Relaxed structures: P21/c ZnAs2(010) on P-3m1 MgO2H2(0001)

1 cell of ZnAs2(010) on 9 of MgO2H2(0001), with [001] along [5-4-10]; the film is strained by +4.5% and +0.7% in the plane and −0.9% along its normal. The learned potential PET-MAD placed the film on the substrate, for up to three pairs of terminations. DFT then relaxed up to 6 Å on each side of the interface, with the rest of the substrate held and the rest of the film rigid, and the same atoms of each slab alone.

The interface (48 As, 72 H, 36 Mg, 72 O and 24 Zn atoms), relaxed in r2SCAN+rVV10:
252
Lattice="-1.5599 8.1053 0 -9.3592 0 0 0 0 56" pbc="T T F"
H -7.788 0.891 6.576
H -4.668 0.891 6.576
H -1.549 0.891 6.576
H -9.348 3.593 6.576
H -6.228 3.593 6.576
H -3.109 3.593 6.576
H -7.788 6.295 6.576
H -4.668 6.295 6.576
H -1.549 6.295 6.576
O -7.794 0.896 7.531
O -4.675 0.896 7.531
O -1.555 0.896 7.531
O -9.354 3.598 7.531
O -6.234 3.598 7.531
O -3.115 3.598 7.531
O -7.794 6.3 7.531
O -4.675 6.3 7.531
O -1.555 6.3 7.531
Mg -7.795 2.698 8.555
Mg -4.675 2.698 8.555
Mg -1.555 2.698 8.555
Mg -9.355 5.399 8.555
Mg -6.235 5.399 8.555
Mg -3.115 5.399 8.555
Mg -10.915 8.101 8.555
Mg -7.795 8.101 8.555
Mg -4.675 8.101 8.555
O -9.353 1.796 9.601
O -6.233 1.796 9.601
O -3.113 1.796 9.601
O -7.793 4.498 9.601
O -4.673 4.498 9.601
O -1.553 4.498 9.601
O -9.353 7.2 9.601
O -6.233 7.2 9.601
O -3.113 7.2 9.601
H -9.357 1.798 10.56
H -6.237 1.798 10.56
H -3.118 1.798 10.56
H -7.797 4.5 10.56
H -4.678 4.5 10.56
H -1.558 4.5 10.56
H -9.357 7.202 10.56
H -6.237 7.202 10.56
H -3.118 7.202 10.56
H -7.799 0.901 11.181
H -4.68 0.901 11.181
H -1.56 0.901 11.181
H -9.359 3.602 11.181
H -6.239 3.602 11.181
H -3.12 3.602 11.181
H -7.799 6.304 11.181
H -4.68 6.304 11.181
H -1.56 6.304 11.181
O -7.799 0.901 12.146
O -4.68 0.901 12.146
O -1.56 0.901 12.146
O -9.359 3.602 12.146
O -6.239 3.602 12.146
O -3.12 3.602 12.146
O -7.799 6.304 12.146
O -4.68 6.304 12.146
O -1.56 6.304 12.146
Mg -6.239 0 13.183
Mg -3.12 0 13.183
Mg 0 0 13.183
Mg -7.799 2.702 13.183
Mg -4.68 2.702 13.183
Mg -1.56 2.702 13.183
Mg -9.359 5.404 13.183
Mg -6.239 5.404 13.183
Mg -3.12 5.404 13.183
O -9.359 1.801 14.221
O -6.239 1.801 14.221
O -3.12 1.801 14.221
O -7.799 4.503 14.221
O -4.68 4.503 14.221
O -1.56 4.503 14.221
O -9.359 7.205 14.221
O -6.239 7.205 14.221
O -3.12 7.205 14.221
H -9.359 1.801 15.186
H -6.239 1.801 15.186
H -3.12 1.801 15.186
H -7.799 4.503 15.186
H -4.68 4.503 15.186
H -1.56 4.503 15.186
H -9.359 7.205 15.186
H -6.239 7.205 15.186
H -3.12 7.205 15.186
H -7.799 0.901 15.755
H -4.68 0.901 15.755
H -1.56 0.901 15.755
H -9.359 3.602 15.755
H -6.239 3.602 15.755
H -3.12 3.602 15.755
H -7.799 6.304 15.755
H -4.68 6.304 15.755
H -1.56 6.304 15.755
O -7.799 0.901 16.719
O -4.68 0.901 16.719
O -1.56 0.901 16.719
O -9.359 3.602 16.719
O -6.239 3.602 16.719
O -3.12 3.602 16.719
O -7.799 6.304 16.719
O -4.68 6.304 16.719
O -1.56 6.304 16.719
Mg -6.239 0 17.757
Mg -3.12 0 17.757
Mg 0 0 17.757
Mg -7.799 2.702 17.757
Mg -4.68 2.702 17.757
Mg -1.56 2.702 17.757
Mg -9.359 5.404 17.757
Mg -6.239 5.404 17.757
Mg -3.12 5.404 17.757
O -9.359 1.801 18.795
O -6.239 1.801 18.795
O -3.12 1.801 18.795
O -7.799 4.503 18.795
O -4.68 4.503 18.795
O -1.56 4.503 18.795
O -9.359 7.205 18.795
O -6.239 7.205 18.795
O -3.12 7.205 18.795
H -9.355 1.812 19.756
H -6.263 1.798 19.756
H -3.099 1.796 19.756
H -7.795 4.473 19.756
H -4.673 4.525 19.756
H -1.583 4.505 19.756
H -9.339 7.184 19.756
H -6.252 7.237 19.755
H -3.126 7.198 19.756
H -7.815 0.879 20.355
H -1.55 0.892 20.38
H -4.673 0.951 20.391
H -9.393 3.616 20.366
H -6.196 3.604 20.392
H -3.15 3.587 20.398
H -7.768 6.267 20.373
H -4.703 6.317 20.395
H -1.568 6.309 20.377
O -7.799 0.9 21.315
O -1.562 0.898 21.341
O -9.37 3.602 21.327
O -7.793 6.298 21.333
O -1.568 6.303 21.338
O -4.675 0.91 21.351
O -6.229 3.603 21.352
O -3.128 3.6 21.358
O -4.683 6.304 21.356
Mg -6.24 -0.001 22.362
Mg -3.12 0.004 22.39
Mg -7.801 2.7 22.355
Mg -4.681 2.699 22.423
Mg -1.563 2.699 22.387
Mg -9.357 5.4 22.373
Mg -6.243 5.402 22.405
Mg -3.124 5.405 22.389
Mg -10.915 8.104 22.376
O -9.354 1.801 23.394
O -6.258 1.793 23.415
O -3.112 1.797 23.435
O -7.804 4.493 23.404
O -4.678 4.508 23.437
O -1.563 4.506 23.41
O -9.349 7.198 23.383
O -6.243 7.211 23.416
O -3.115 7.207 23.425
H -9.296 1.815 24.349
H -9.339 7.254 24.338
H -6.335 1.769 24.368
H -3.044 1.78 24.389
H -7.876 4.423 24.356
H -4.686 4.506 24.393
H -1.57 4.552 24.366
H -6.268 7.249 24.371
H -3.154 7.24 24.381
As -9.529 3.7 26.539
As -10.471 8.096 26.511
As -1.319 1.598 27.168
Zn -1.428 5.734 27.298
As -7.383 0.108 28.402
As -8.109 4.133 28.487
Zn -6.614 2.306 28.929
Zn -7.449 6.416 28.888
Zn -1.16 1.547 29.594
As -1.872 5.627 29.841
As -9.626 3.842 30.397
As -10.385 7.904 30.374
As -4.8 2.779 30.462
As -5.62 6.822 30.454
As -3.171 0.992 30.947
Zn -3.889 5.09 31.155
Zn -7.33 0.186 32.305
As -6.409 2.478 32.286
Zn -8.108 4.24 32.289
As -7.188 6.532 32.303
Zn -3.097 1.009 33.425
As -3.934 5.039 33.658
As -4.811 2.728 34.118
As -5.609 6.83 34.123
As -9.547 3.87 34.268
As -10.316 7.873 34.26
As -1.066 1.564 34.729
Zn -1.899 5.585 34.957
As -7.174 0.071 36.077
Zn -6.256 2.363 36.092
As -7.953 4.124 36.1
Zn -7.036 6.417 36.08
Zn -1.123 1.532 37.22
As -1.847 5.612 37.447
As -9.536 3.817 37.918
As -10.328 7.918 37.909
As -4.826 2.78 38.05
As -5.589 6.781 38.054
As -3.154 0.986 38.521
Zn -3.881 5.064 38.753
Zn -7.33 0.186 39.887
As -6.409 2.478 39.868
Zn -8.108 4.24 39.871
As -7.188 6.532 39.885
Zn -3.097 1.009 41.007
As -3.934 5.039 41.24
As -4.811 2.728 41.7
As -5.609 6.83 41.705
As -9.547 3.87 41.85
As -10.316 7.873 41.842
As -1.066 1.564 42.312
Zn -1.899 5.585 42.539
As -7.174 0.071 43.659
Zn -6.256 2.363 43.674
As -7.953 4.124 43.682
Zn -7.036 6.417 43.663
Zn -1.153 1.501 44.794
As -1.834 5.599 45.01
As -9.579 3.79 45.495
As -10.335 7.894 45.501
As -4.739 2.775 45.557
As -5.532 6.77 45.579
As -3.149 0.965 46.108
Zn -3.837 5.045 46.327
Zn -7.761 4.283 46.993
Zn -6.947 0.177 47.063
As -6.271 2.458 47.449
As -7.003 6.485 47.529
Zn -3.619 0.835 48.595
As -3.758 4.982 48.756
As -4.857 2.861 49.403
As -5.5 6.601 49.443

The strained slab of P21/c ZnAs2(010) alone (48 As and 24 Zn atoms), relaxed in r2SCAN+rVV10:
72
Lattice="-1.5599 8.1053 0 -9.3592 0 0 0 0 36" pbc="T T F"
As -10.474 8.093 6.523
As -9.559 3.706 6.562
As -1.315 1.593 7.197
Zn -1.438 5.74 7.34
As -7.393 0.104 8.417
As -8.125 4.129 8.499
Zn -7.461 6.411 8.907
Zn -6.633 2.303 8.953
Zn -1.176 1.538 9.621
As -1.886 5.621 9.87
As -9.638 3.834 10.414
As -10.394 7.898 10.389
As -4.817 2.769 10.481
As -5.636 6.809 10.474
As -3.189 0.982 10.968
Zn -3.901 5.079 11.178
Zn -7.351 0.171 12.322
As -6.43 2.463 12.303
Zn -8.129 4.224 12.306
As -7.209 6.516 12.32
Zn -3.118 0.994 13.442
As -3.955 5.024 13.675
As -4.832 2.712 14.135
As -5.63 6.815 14.14
As -9.568 3.855 14.285
As -10.337 7.857 14.276
As -1.087 1.548 14.746
Zn -1.92 5.569 14.974
As -7.195 0.055 16.094
Zn -6.277 2.347 16.109
As -7.974 4.108 16.117
Zn -7.057 6.401 16.097
Zn -1.144 1.516 17.237
As -1.868 5.596 17.464
As -9.556 3.801 17.935
As -10.349 7.902 17.925
As -4.847 2.764 18.066
As -5.61 6.765 18.07
As -3.175 0.97 18.538
Zn -3.902 5.048 18.77
Zn -7.351 0.171 19.904
As -6.43 2.463 19.885
Zn -8.129 4.224 19.888
As -7.209 6.516 19.902
Zn -3.118 0.994 21.024
As -3.955 5.024 21.257
As -4.832 2.712 21.717
As -5.63 6.815 21.722
As -9.568 3.855 21.867
As -10.337 7.857 21.859
As -1.087 1.548 22.328
Zn -1.92 5.569 22.556
As -7.195 0.055 23.676
Zn -6.277 2.347 23.691
As -7.974 4.108 23.699
Zn -7.057 6.401 23.679
Zn -1.174 1.485 24.81
As -1.855 5.583 25.026
As -9.6 3.775 25.512
As -10.356 7.878 25.517
As -4.76 2.76 25.574
As -5.553 6.754 25.596
As -3.17 0.949 26.125
Zn -3.858 5.029 26.343
Zn -7.782 4.267 27.01
Zn -6.968 0.161 27.08
As -6.292 2.442 27.465
As -7.024 6.469 27.546
Zn -3.64 0.819 28.612
As -3.779 4.966 28.773
As -4.878 2.845 29.42
As -5.521 6.585 29.459
